Relaxed surfaces of CoNi3Si4 (Pm)

Miller indices refer to the conventional cell with roughly a = 5.1 Å, b = 3.3 Å, c = 5.7 Å, beta = 90.2°. A slab's termination, or an adsorbate's site, needn't be the most stable one. Unless it was free, the lattice is the bulk crystal's, which may come from another functional.

A (011) slab with N added as an adsorbate (8 Co, 1 N, 24 Ni and 32 Si atoms), relaxed in r2SCAN with the first 32 atoms held:
65
Lattice="5.1046 6.5261 0 -5.138 6.5261 0 0 0 24.3649" pbc="T T F"
Si -0.939 1.543 5.981
Si -1.708 4.746 5.987
Si 3.414 4.746 5.987
Si -0.955 8.069 5.981
Co -0.065 3.449 6.683
Ni -2.614 6.711 6.665
Ni 2.507 6.711 6.665
Co -0.082 9.975 6.683
Ni -0.118 6.11 6.857
Ni -2.58 9.366 6.907
Ni 2.541 9.366 6.907
Ni -0.135 12.636 6.857
Si 0.89 1.512 7.569
Si -3.588 4.771 7.586
Si 1.533 4.771 7.586
Si 0.873 8.038 7.569
Si -0.97 2.978 8.634
Si -1.657 6.219 8.641
Si 3.465 6.219 8.641
Si -0.986 9.504 8.634
Co -0.019 4.899 9.355
Ni -2.65 8.161 9.356
Ni 2.471 8.161 9.356
Co -0.036 11.425 9.355
Ni -0.076 1.064 9.685
Ni -2.571 4.321 9.688
Ni 2.55 4.321 9.688
Ni -0.092 7.59 9.685
Si 0.859 3.027 10.434
Si 0.842 9.553 10.434
Si -3.581 6.247 10.459
Si 1.54 6.247 10.459
Si -0.96 4.586 11.403
Si -1.666 7.821 11.402
Si 3.453 7.826 11.434
Si -0.943 11.165 11.409
Ni 2.523 3.272 12.189
Co -0.013 6.501 12.168
Ni 2.466 9.769 12.205
Co 5.084 6.531 12.324
Ni -0.09 2.692 12.5
Ni -2.577 5.932 12.496
Ni 2.558 5.94 12.497
Ni -0.102 9.196 12.475
Si 0.896 4.642 13.228
Si -3.528 7.91 13.158
Si 1.511 7.855 13.252
Si 0.843 11.13 13.262
Si -0.943 6.113 14.24
Si -1.645 2.807 14.301
Si -1.637 9.404 14.324
Si 4.119 6.056 14.365
Co 0.072 1.479 14.809
Ni -2.667 4.774 14.964
Co 0.028 8.064 14.988
Ni -2.546 7.411 15.093
Ni -0.043 4.173 15.202
Ni 2.443 4.741 15.158
Ni 2.513 7.4 15.208
Ni -0.058 10.717 15.355
Si 0.789 6.156 15.922
Si 1.617 9.351 15.92
Si 1.525 2.778 15.951
Si -4.209 6.139 15.987
N -4.012 7.739 16.603

A (011) slab with N added as an adsorbate (8 Co, 1 N, 24 Ni and 32 Si atoms), relaxed in r2SCAN with the first 32 atoms held:
65
Lattice="5.1046 6.5261 0 -5.138 6.5261 0 0 0 24.3649" pbc="T T F"
Si -0.939 1.543 5.981
Si -1.708 4.746 5.987
Si 3.414 4.746 5.987
Si -0.955 8.069 5.981
Co -0.065 3.449 6.683
Ni -2.614 6.711 6.665
Ni 2.507 6.711 6.665
Co -0.082 9.975 6.683
Ni -0.118 6.11 6.857
Ni -2.58 9.366 6.907
Ni 2.541 9.366 6.907
Ni -0.135 12.636 6.857
Si 0.89 1.512 7.569
Si -3.588 4.771 7.586
Si 1.533 4.771 7.586
Si 0.873 8.038 7.569
Si -0.97 2.978 8.634
Si -1.657 6.219 8.641
Si 3.465 6.219 8.641
Si -0.986 9.504 8.634
Co -0.019 4.899 9.355
Ni -2.65 8.161 9.356
Ni 2.471 8.161 9.356
Co -0.036 11.425 9.355
Ni -0.076 1.064 9.685
Ni -2.571 4.321 9.688
Ni 2.55 4.321 9.688
Ni -0.092 7.59 9.685
Si 0.859 3.027 10.434
Si 0.842 9.553 10.434
Si -3.581 6.247 10.459
Si 1.54 6.247 10.459
Si -0.961 4.61 11.411
Si -1.664 7.828 11.428
Si 3.436 7.851 11.427
Si -0.973 11.122 11.386
Ni 2.49 3.244 12.166
Co -0.008 6.523 12.206
Co 5.086 6.526 12.184
Ni 2.491 9.78 12.281
Ni -0.092 2.685 12.512
Ni 2.566 5.945 12.471
Ni -2.56 5.961 12.509
Ni -0.072 9.205 12.5
Si 0.893 4.641 13.203
Si 0.826 11.199 13.165
Si 1.563 7.847 13.305
Si -3.64 7.867 13.286
Si -0.93 6.136 14.269
Si 4.147 6.184 14.292
Si -1.667 9.349 14.25
Si -1.604 2.814 14.393
Ni -2.63 4.807 14.865
Ni 2.458 4.815 14.955
Co 0.054 8.064 14.994
Ni -0.133 10.692 15.115
Co 0.069 1.497 15.171
Ni 0 4.179 15.211
Ni -2.565 7.432 15.198
Ni 2.551 7.489 15.361
Si 1.671 2.87 15.901
Si 0.839 6.156 15.92
Si -4.203 6.089 15.953
Si 1.525 9.427 16.003
N 1.286 11.042 16.596

A (011) slab with N added as an adsorbate (8 Co, 1 N, 24 Ni and 32 Si atoms), relaxed in r2SCAN with the first 32 atoms held:
65
Lattice="5.1046 6.5261 0 -5.138 6.5261 0 0 0 24.3649" pbc="T T F"
Si 1.609 2.825 5.989
Si -4.279 6.143 5.969
Si 0.842 6.143 5.969
Si 1.592 9.351 5.989
Ni -0.038 4.172 6.65
Ni -0.055 10.698 6.65
Ni -2.575 7.415 6.669
Ni 2.546 7.415 6.669
Co 0.05 1.511 6.891
Ni -2.664 4.776 6.886
Ni 2.457 4.776 6.886
Co 0.033 8.037 6.891
Si -1.628 2.833 7.565
Si -0.965 6.112 7.597
Si 4.156 6.112 7.597
Si -1.645 9.359 7.565
Si 0.876 4.65 8.649
Si -3.589 7.876 8.621
Si 1.532 7.876 8.621
Si 0.859 11.176 8.649
Ni -0.076 2.691 9.357
Ni -2.571 5.948 9.353
Ni 2.55 5.948 9.353
Ni -0.092 9.217 9.357
Ni 2.488 3.262 9.686
Co -0.019 6.526 9.687
Co 5.102 6.526 9.687
Ni 2.471 9.788 9.686
Si -1.677 7.835 10.441
Si 3.444 7.835 10.441
Si -0.944 4.603 10.459
Si -0.961 11.129 10.459
Si 0.879 3.031 11.433
Si -3.604 6.24 11.408
Si 1.534 6.239 11.406
Si 0.856 9.55 11.416
Ni -0.077 1.074 12.183
Ni -2.575 4.336 12.171
Ni 2.537 4.347 12.236
Ni -0.079 7.581 12.203
Co -0.009 4.89 12.532
Ni -2.672 8.152 12.503
Ni 2.456 8.168 12.463
Co -0.048 11.413 12.529
Si -0.985 2.975 13.218
Si -1.643 6.21 13.243
Si -0.976 9.474 13.175
Si 3.453 6.249 13.266
Si 0.85 1.498 14.303
Si -3.584 4.794 14.258
Si 1.528 4.79 14.342
Si 0.865 7.996 14.327
Ni -2.595 9.34 14.893
Ni 2.523 9.348 14.922
Ni -0.173 12.621 15.041
Co -0.069 9.985 15.085
Co -0.096 3.454 15.165
Ni -0.123 6.117 15.16
Ni -2.629 6.698 15.192
Ni 2.496 6.675 15.318
Si -0.95 1.554 15.923
Si -1.758 4.714 15.895
Si 3.435 4.721 16.021
Si -1.025 8.067 15.961
N -1.337 9.651 16.608

A (011) slab with O added as an adsorbate (8 Co, 24 Ni, 1 O and 32 Si atoms), relaxed in r2SCAN with the first 32 atoms held:
65
Lattice="5.1046 6.5261 0 -5.138 6.5261 0 0 0 24.3649" pbc="T T F"
Si -0.939 1.543 5.981
Si -1.708 4.746 5.987
Si 3.414 4.746 5.987
Si -0.955 8.069 5.981
Co -0.065 3.449 6.683
Ni -2.614 6.711 6.665
Ni 2.507 6.711 6.665
Co -0.082 9.975 6.683
Ni -0.118 6.11 6.857
Ni -2.58 9.366 6.907
Ni 2.541 9.366 6.907
Ni -0.135 12.636 6.857
Si 0.89 1.512 7.569
Si -3.588 4.771 7.586
Si 1.533 4.771 7.586
Si 0.873 8.038 7.569
Si -0.97 2.978 8.634
Si -1.657 6.219 8.641
Si 3.465 6.219 8.641
Si -0.986 9.504 8.634
Co -0.019 4.899 9.355
Ni -2.65 8.161 9.356
Ni 2.471 8.161 9.356
Co -0.036 11.425 9.355
Ni -0.076 1.064 9.685
Ni -2.571 4.321 9.688
Ni 2.55 4.321 9.688
Ni -0.092 7.59 9.685
Si 0.859 3.027 10.434
Si 0.842 9.553 10.434
Si -3.581 6.247 10.459
Si 1.54 6.247 10.459
Si -0.934 4.619 11.402
Si -1.643 7.82 11.413
Si 3.459 7.822 11.429
Si -0.938 11.151 11.415
Ni 2.531 3.277 12.194
Ni 2.475 9.783 12.173
Co -0.005 6.505 12.266
Co 5.082 6.511 12.307
Ni -0.095 2.726 12.458
Ni -2.562 5.919 12.5
Ni 2.562 5.934 12.498
Ni -0.095 9.21 12.493
Si -3.552 7.916 13.058
Si 1.563 7.885 13.205
Si 0.937 4.603 13.288
Si 0.863 11.133 13.298
Si -1.646 2.888 14.284
Si -0.92 5.952 14.315
Si 4.131 6.013 14.397
Si -1.628 9.388 14.378
Co 0.003 1.456 14.63
Ni -2.502 7.369 14.887
Co 0.043 7.969 14.899
Ni -2.724 4.789 15.085
Ni 2.471 4.679 15.204
Ni 2.538 7.409 15.163
Ni 0.03 4.069 15.3
Ni -0.052 10.749 15.387
Si 0.86 6.103 15.922
Si 1.565 9.323 15.853
Si 1.407 2.416 16.046
Si -4.183 6.444 16.025
O -3.759 7.662 17.201

A (011) slab with O added as an adsorbate (8 Co, 24 Ni, 1 O and 32 Si atoms), relaxed in r2SCAN with the first 32 atoms held:
65
Lattice="5.1046 6.5261 0 -5.138 6.5261 0 0 0 24.3649" pbc="T T F"
Si -0.939 1.543 5.981
Si -1.708 4.746 5.987
Si 3.414 4.746 5.987
Si -0.955 8.069 5.981
Co -0.065 3.449 6.683
Ni -2.614 6.711 6.665
Ni 2.507 6.711 6.665
Co -0.082 9.975 6.683
Ni -0.118 6.11 6.857
Ni -2.58 9.366 6.907
Ni 2.541 9.366 6.907
Ni -0.135 12.636 6.857
Si 0.89 1.512 7.569
Si -3.588 4.771 7.586
Si 1.533 4.771 7.586
Si 0.873 8.038 7.569
Si -0.97 2.978 8.634
Si -1.657 6.219 8.641
Si 3.465 6.219 8.641
Si -0.986 9.504 8.634
Co -0.019 4.899 9.355
Ni -2.65 8.161 9.356
Ni 2.471 8.161 9.356
Co -0.036 11.425 9.355
Ni -0.076 1.064 9.685
Ni -2.571 4.321 9.688
Ni 2.55 4.321 9.688
Ni -0.092 7.59 9.685
Si 0.859 3.027 10.434
Si 0.842 9.553 10.434
Si -3.581 6.247 10.459
Si 1.54 6.247 10.459
Si -0.929 4.616 11.402
Si -1.661 7.825 11.418
Si 3.467 7.833 11.425
Si -0.952 11.152 11.408
Ni 2.513 3.251 12.2
Ni 2.495 9.781 12.186
Co 0 0.008 12.282
Co -0.019 6.529 12.257
Ni -0.06 2.693 12.494
Ni -2.559 5.926 12.472
Ni 2.561 5.946 12.486
Ni -0.102 9.219 12.496
Si 0.897 4.634 13.222
Si -3.536 7.88 13.226
Si 1.559 7.896 13.217
Si 0.875 11.151 13.223
Si -1.617 2.794 14.301
Si -0.991 6.045 14.297
Si 4.124 6.052 14.308
Si -1.685 9.335 14.337
Co 0.072 1.454 14.886
Co 0.034 7.991 14.899
Ni -2.676 4.723 14.998
Ni 2.44 4.738 14.982
Ni -0.024 4.11 15.2
Ni -2.558 7.393 15.167
Ni 2.538 7.387 15.178
Ni -0.059 10.652 15.212
Si -4.264 6.136 15.84
Si 0.844 6.092 15.848
Si 1.571 9.296 15.858
Si 1.536 2.758 16.141
O -3.045 9.048 17.562

A (011) slab with O added as an adsorbate (8 Co, 24 Ni, 1 O and 32 Si atoms), relaxed in r2SCAN with the first 32 atoms held:
65
Lattice="5.1046 6.5261 0 -5.138 6.5261 0 0 0 24.3649" pbc="T T F"
Si -0.939 1.543 5.981
Si -1.708 4.746 5.987
Si 3.414 4.746 5.987
Si -0.955 8.069 5.981
Co -0.065 3.449 6.683
Ni -2.614 6.711 6.665
Ni 2.507 6.711 6.665
Co -0.082 9.975 6.683
Ni -0.118 6.11 6.857
Ni -2.58 9.366 6.907
Ni 2.541 9.366 6.907
Ni -0.135 12.636 6.857
Si 0.89 1.512 7.569
Si -3.588 4.771 7.586
Si 1.533 4.771 7.586
Si 0.873 8.038 7.569
Si -0.97 2.978 8.634
Si -1.657 6.219 8.641
Si 3.465 6.219 8.641
Si -0.986 9.504 8.634
Co -0.019 4.899 9.355
Ni -2.65 8.161 9.356
Ni 2.471 8.161 9.356
Co -0.036 11.425 9.355
Ni -0.076 1.064 9.685
Ni -2.571 4.321 9.688
Ni 2.55 4.321 9.688
Ni -0.092 7.59 9.685
Si 0.859 3.027 10.434
Si 0.842 9.553 10.434
Si -3.581 6.247 10.459
Si 1.54 6.247 10.459
Si -0.949 4.603 11.403
Si -1.68 7.839 11.431
Si 3.433 7.824 11.423
Si -0.98 11.131 11.404
Ni 2.49 3.258 12.244
Co -0.027 6.516 12.215
Co 5.095 6.517 12.204
Ni 2.49 9.778 12.221
Ni -0.084 2.66 12.47
Ni 2.541 5.945 12.496
Ni -2.561 5.952 12.491
Ni -0.092 9.206 12.486
Si 0.859 11.174 13.202
Si 0.836 4.636 13.255
Si -3.591 7.862 13.253
Si 1.532 7.869 13.259
Si -1.591 2.828 14.326
Si -0.939 6.122 14.296
Si 4.145 6.106 14.275
Si -1.614 9.346 14.313
Ni -2.665 4.775 14.941
Ni 2.454 4.768 14.907
Co 0.06 1.489 14.993
Co 0.054 8.04 14.984
Ni -2.568 7.417 15.207
Ni 2.543 7.403 15.218
Ni -0.042 10.697 15.209
Ni -0.082 4.202 15.282
Si 1.601 2.862 15.803
Si 1.609 9.349 15.842
Si -4.259 6.128 15.865
Si 0.874 6.162 16.073
O 0.227 5.341 17.243

A (011) slab (8 Co, 24 Ni and 32 Si atoms), relaxed in r2SCAN with the first 32 atoms held:
64
Lattice="5.1046 6.5261 0 -5.138 6.5261 0 0 0 24.3649" pbc="T T F"
Si -0.939 1.543 5.981
Si -1.708 4.746 5.987
Si 3.414 4.746 5.987
Si -0.955 8.069 5.981
Co -0.065 3.449 6.683
Ni -2.614 6.711 6.665
Ni 2.507 6.711 6.665
Co -0.082 9.975 6.683
Ni -0.118 6.11 6.857
Ni -2.58 9.366 6.907
Ni 2.541 9.366 6.907
Ni -0.135 12.636 6.857
Si 0.89 1.512 7.569
Si -3.588 4.771 7.586
Si 1.533 4.771 7.586
Si 0.873 8.038 7.569
Si -0.97 2.978 8.634
Si -1.657 6.219 8.641
Si 3.465 6.219 8.641
Si -0.986 9.504 8.634
Co -0.019 4.899 9.355
Ni -2.65 8.161 9.356
Ni 2.471 8.161 9.356
Co -0.036 11.425 9.355
Ni -0.076 1.064 9.685
Ni -2.571 4.321 9.688
Ni 2.55 4.321 9.688
Ni -0.092 7.59 9.685
Si 0.859 3.027 10.434
Si 0.842 9.553 10.434
Si -3.581 6.247 10.459
Si 1.54 6.247 10.459
Si -0.945 4.613 11.403
Si -1.666 7.827 11.419
Si 3.455 7.827 11.42
Si -0.959 11.143 11.403
Ni 2.508 3.252 12.195
Co -0.02 6.522 12.24
Co 5.102 6.526 12.245
Ni 2.488 9.778 12.196
Ni -0.075 2.683 12.492
Ni -2.563 5.942 12.494
Ni 2.558 5.941 12.494
Ni -0.093 9.209 12.492
Si 0.884 4.631 13.218
Si -3.565 7.882 13.231
Si 1.554 7.88 13.229
Si 0.867 11.159 13.22
Si -1.629 2.797 14.301
Si -0.975 6.055 14.291
Si 4.146 6.056 14.292
Si -1.645 9.321 14.301
Co 0.05 1.463 14.923
Co 0.037 7.988 14.929
Ni -2.672 4.732 14.985
Ni 2.451 4.73 14.983
Ni -0.032 4.121 15.215
Ni -2.576 7.373 15.183
Ni 2.542 7.372 15.184
Ni -0.053 10.65 15.216
Si 1.607 2.767 15.889
Si -4.281 6.107 15.902
Si 0.843 6.103 15.896
Si 1.586 9.297 15.885
